Relaxed crystal structures

Mn3CoP3 (P4/nmm), relaxed in r2SCAN+rVV10:
{"group": "P4/nmm", "origin": 2, "cell": {"a": 3.471, "c": 15.583}, "sites": [["Mn", "2c", 0.25, 0.25, 0.1283], ["Mn", "2c", 0.25, 0.25, 0.4359], ["Mn", "2c", 0.25, 0.25, 0.7513], ["Co", "2a", 0.75, 0.25, 0], ["P", "2c", 0.25, 0.25, 0.2752], ["P", "2c", 0.25, 0.25, 0.5905], ["P", "2c", 0.25, 0.25, 0.9104]]}

Mn3CoP3 (C2/m), relaxed in r2SCAN+rVV10:
{"group": "C2/m", "cell": {"a": 12.796, "b": 3.433, "c": 8.636, "beta": 106.33}, "sites": [["Mn", "2a", 0, 0, 0], ["Mn", "2d", 0, 0.5, 0.5], ["Mn", "4i", 0.1631, 0, 0.8201], ["Mn", "4i", 0.6431, 0, 0.2618], ["Co", "4i", 0.1734, 0, 0.5055], ["P", "4i", 0.6448, 0, 1.0013], ["P", "4i", 0.2827, 0, 0.3395], ["P", "4i", 0.026, 0, 0.2959]]}

Mn3CoP3 (Pnma), relaxed in r2SCAN+rVV10:
{"group": "Pnma", "cell": {"a": 11.185, "b": 3.227, "c": 9.579}, "sites": [["Mn", "4c", 0.0204, 0.25, 0.1295], ["Mn", "4c", 0.2785, 0.25, 0.5685], ["Co", "4c", 0.0708, 0.25, 0.425], ["Mn", "4c", 0.2743, 0.25, 0.2853], ["P", "4c", 0.3827, 0.25, 0.7786], ["P", "4c", 0.3767, 0.25, 0.0857], ["P", "4c", 0.133, 0.25, 0.9169]]}

Mn3CoP3 (Cmc21), relaxed in r2SCAN+rVV10:
{"group": "Cmc2_1", "cell": {"a": 3.632, "b": 17.084, "c": 5.95}, "sites": [["Mn", "4a", 0, 0.5214, 0.97], ["Mn", "4a", 0, 0.1505, 0.996], ["Mn", "4a", 0, 0.6711, 0.3454], ["Co", "4a", 0, 0.0659, 0.6369], ["P", "4a", 0, 0.0553, 0.2685], ["P", "4a", 0, 0.6324, 0.725], ["P", "4a", 0, 0.2614, 0.4759]]}

Mn5CoP5 (Cmc21), relaxed in r2SCAN+rVV10:
{"group": "Cmc2_1", "cell": {"a": 3.472, "b": 28.048, "c": 6.073}, "sites": [["Mn", "4a", 0, 0.5118, 0.9485], ["Mn", "4a", 0, 0.0963, 0.97], ["Mn", "4a", 0, 0.6011, 0.351], ["Mn", "4a", 0, 0.7052, 0.3413], ["Mn", "4a", 0, 0.1972, 0.8379], ["Co", "4a", 0, 0.0374, 0.6244], ["P", "4a", 0, 0.0373, 0.2488], ["P", "4a", 0, 0.5793, 0.7127], ["P", "4a", 0, 0.6518, 1.0333], ["P", "4a", 0, 0.156, 0.4908], ["P", "4a", 0, 0.7492, 0.6736]]}

Mn3CoP3 (Cmcm), relaxed in r2SCAN+rVV10:
{"group": "Cmcm", "cell": {"a": 3.323, "b": 11.34, "c": 9.73}, "sites": [["Mn", "4a", 0, 0, 0], ["Mn", "8f", 0, 0.7014, 0.1152], ["Co", "4c", 0, 0.9049, 0.25], ["P", "4c", 0, 0.1001, 0.25], ["P", "8f", 0, 0.3643, 0.1053]]}

Mn3CoP3 (Pnma), relaxed in r2SCAN+rVV10:
{"group": "Pnma", "cell": {"a": 11.427, "b": 3.282, "c": 9.59}, "sites": [["Mn", "4c", 0.0186, 0.25, 0.1436], ["Mn", "4c", 0.2671, 0.25, 0.5743], ["Mn", "4c", 0.0771, 0.25, 0.4327], ["Co", "4c", 0.2861, 0.25, 0.3035], ["P", "4c", 0.362, 0.25, 0.7804], ["P", "4c", 0.3843, 0.25, 0.1087], ["P", "4c", 0.1321, 0.25, 0.9289]]}

Mn3CoP3 (P21/m), relaxed in r2SCAN+rVV10:
{"group": "P2_1/m", "cell": {"a": 5.734, "b": 3.413, "c": 36.624, "beta": 90.3}, "sites": [["Co", "2e", 0.1441, 0.25, 0.0121], ["Co", "2e", 0.6475, 0.25, 0.079], ["Co", "2e", 0.3586, 0.75, 0.1031], ["Co", "2e", 0.8633, 0.75, 0.1697], ["Mn", "2e", 0.473, 0.75, 0.0309], ["Mn", "2e", 0.9751, 0.75, 0.0606], ["Mn", "2e", 0.0384, 0.25, 0.1237], ["Mn", "2e", 0.5229, 0.25, 0.1512], ["Mn", "2e", 0.4993, 0.75, 0.2176], ["Mn", "2e", 0.0091, 0.75, 0.2355], ["Mn", "2e", -0.0079, 0.25, 0.3037], ["Mn", "2e", 0.4908, 0.25, 0.3095], ["Mn", "2e", 0.4962, 0.75, 0.3841], ["Mn", "2e", -0.0036, 0.75, 0.3846], ["Mn", "2e", -0.0011, 0.25, 0.4616], ["Mn", "2e", 0.4987, 0.25, 0.4613], ["P", "2e", 0.7681, 0.25, 0.0229], ["P", "2e", 0.2694, 0.25, 0.0685], ["P", "2e", 0.737, 0.75, 0.1139], ["P", "2e", 0.2385, 0.75, 0.1624], ["P", "2e", 0.7879, 0.25, 0.2027], ["P", "2e", 0.2809, 0.25, 0.2524], ["P", "2e", 0.716, 0.75, 0.2796], ["P", "2e", 0.2395, 0.75, 0.3322], ["P", "2e", 0.7511, 0.25, 0.3589], ["P", "2e", 0.2467, 0.25, 0.4096], ["P", "2e", 0.7471, 0.75, 0.4363], ["P", "2e", 0.2509, 0.75, 0.4865]]}

Mn3CoP3 (C2/m), relaxed in r2SCAN+rVV10:
{"group": "C2/m", "cell": {"a": 90.598, "b": 3.389, "c": 5.763, "beta": 90.63}, "sites": [["Co", "4i", 0.255, 0, 0.1435], ["Co", "4i", 0.282, 0, 0.6481], ["Co", "4i", 0.7921, 0, 0.364], ["Co", "4i", 0.8186, 0, 0.8684], ["Co", "4i", 0.3286, 0, 0.1609], ["Mn", "4i", 0.7625, 0, 0.4743], ["Mn", "4i", 0.7744, 0, 0.9769], ["Mn", "4i", 0.2994, 0, 0.0376], ["Mn", "4i", 0.3116, 0, 0.539], ["Mn", "4i", 0.839, 0, 0.4897], ["Mn", "4i", 0.847, 0, 0.9729], ["Mn", "4i", 0.3749, 0, -0.0263], ["Mn", "4i", 0.376, 0, 0.4755], ["Mn", "4i", 0.9065, 0, -0.0167], ["Mn", "4i", 0.9067, 0, 0.4829], ["Mn", "4i", 0.4378, 0, -0.0109], ["Mn", "4i", 0.4377, 0, 0.4892], ["Mn", "4i", 0.9689, 0, -0.0053], ["Mn", "4i", 0.9688, 0, 0.4946], ["Mn", "2b", 0, 0.5, 0], ["Mn", "2d", 0, 0.5, 0.5], ["P", "4i", 0.2593, 0, 0.7682], ["P", "4i", 0.2777, 0, 0.2723], ["P", "4i", 0.7961, 0, 0.7407], ["P", "4i", 0.815, 0, 0.2478], ["P", "4i", 0.3329, 0, 0.7782], ["P", "4i", 0.3529, 0, 0.2483], ["P", "4i", 0.8648, 0, 0.703], ["P", "4i", 0.8855, 0, 0.2283], ["P", "4i", 0.3963, 0, 0.7368], ["P", "4i", 0.4167, 0, 0.234], ["P", "4i", 0.9276, 0, 0.738], ["P", "4i", 0.9479, 0, 0.2409], ["P", "4i", 0.4587, 0, 0.7429], ["P", "4i", 0.479, 0, 0.2464], ["P", "4i", 0.9898, 0, 0.7479]]}

Mn3CoP3 (Pnma), relaxed in r2SCAN+rVV10:
{"group": "Pnma", "cell": {"a": 11.263, "b": 3.256, "c": 9.708}, "sites": [["Mn", "4c", 0.0174, 0.25, 0.1259], ["Co", "4c", 0.2715, 0.25, 0.5619], ["Mn", "4c", 0.0718, 0.25, 0.4128], ["Mn", "4c", 0.2783, 0.25, 0.2873], ["P", "4c", 0.3764, 0.25, 0.7572], ["P", "4c", 0.3685, 0.25, 0.0761], ["P", "4c", 0.1372, 0.25, 0.9272]]}

Mn3CoP3 (Cmc21), relaxed in r2SCAN+rVV10:
{"group": "Cmc2_1", "cell": {"a": 3.43, "b": 91.906, "c": 5.717}, "sites": [["Co", "4a", 0, 0.5134, 0.8576], ["Co", "4a", 0, 0.023, 0.1446], ["Co", "4a", 0, 0.0497, 0.6459], ["Co", "4a", 0, 0.5593, 0.356], ["Co", "4a", 0, 0.5857, 0.8579], ["Mn", "4a", 0, 0.0058, 0.5289], ["Mn", "4a", 0, 0.5305, 0.4731], ["Mn", "4a", 0, 0.5423, 0.9742], ["Mn", "4a", 0, 0.0675, 0.0357], ["Mn", "4a", 0, 0.0783, 0.5192], ["Mn", "4a", 0, 0.6048, 0.492], ["Mn", "4a", 0, 0.612, -0.0016], ["Mn", "4a", 0, 0.1385, 0.9852], ["Mn", "4a", 0, 0.1412, 0.4866], ["Mn", "4a", 0, 0.67, 0.4863], ["Mn", "4a", 0, 0.6725, 0.9892], ["Mn", "4a", 0, 0.201, 0.9828], ["Mn", "4a", 0, 0.2043, 0.4823], ["Mn", "4a", 0, 0.7342, 0.9877], ["Mn", "4a", 0, 0.7334, 0.4891], ["P", "4a", 0, 0.5091, 0.2346], ["P", "4a", 0, 0.0273, 0.768], ["P", "4a", 0, 0.0455, 0.268], ["P", "4a", 0, 0.5635, 0.7345], ["P", "4a", 0, 0.5829, 0.2339], ["P", "4a", 0, 0.0988, 0.7847], ["P", "4a", 0, 0.1181, 0.2689], ["P", "4a", 0, 0.6294, 0.7094], ["P", "4a", 0, 0.6498, 0.2255], ["P", "4a", 0, 0.1613, 0.7489], ["P", "4a", 0, 0.1816, 0.2579], ["P", "4a", 0, 0.6925, 0.7138], ["P", "4a", 0, 0.7127, 0.2212], ["P", "4a", 0, 0.2236, 0.7521], ["P", "4a", 0, 0.2446, 0.238]]}

Mn3CoP3 (Pm), relaxed in r2SCAN+rVV10:
{"group": "Pm", "cell": {"a": 6.516, "b": 3.251, "c": 8.344, "beta": 100.83}, "sites": [["Mn", "1a", 0, 0, 0], ["Mn", "1a", 0.1282, 0, 0.7083], ["Mn", "1a", 0.3988, 0, 0.9966], ["Mn", "1a", 0.6324, 0, 0.7279], ["Mn", "1b", 0.3263, 0.5, 0.5026], ["Mn", "1b", 0.829, 0.5, 0.5265], ["Co", "1b", 0.5601, 0.5, 0.2518], ["Co", "1b", 0.9611, 0.5, 0.2499], ["P", "1a", 0.047, 0, 0.4267], ["P", "1a", 0.5665, 0, 0.4325], ["P", "1a", 0.7307, 0, 0.1311], ["P", "1b", 0.2331, 0.5, 0.1347], ["P", "1b", 0.3924, 0.5, 0.7983], ["P", "1b", 0.9096, 0.5, 0.8068]]}
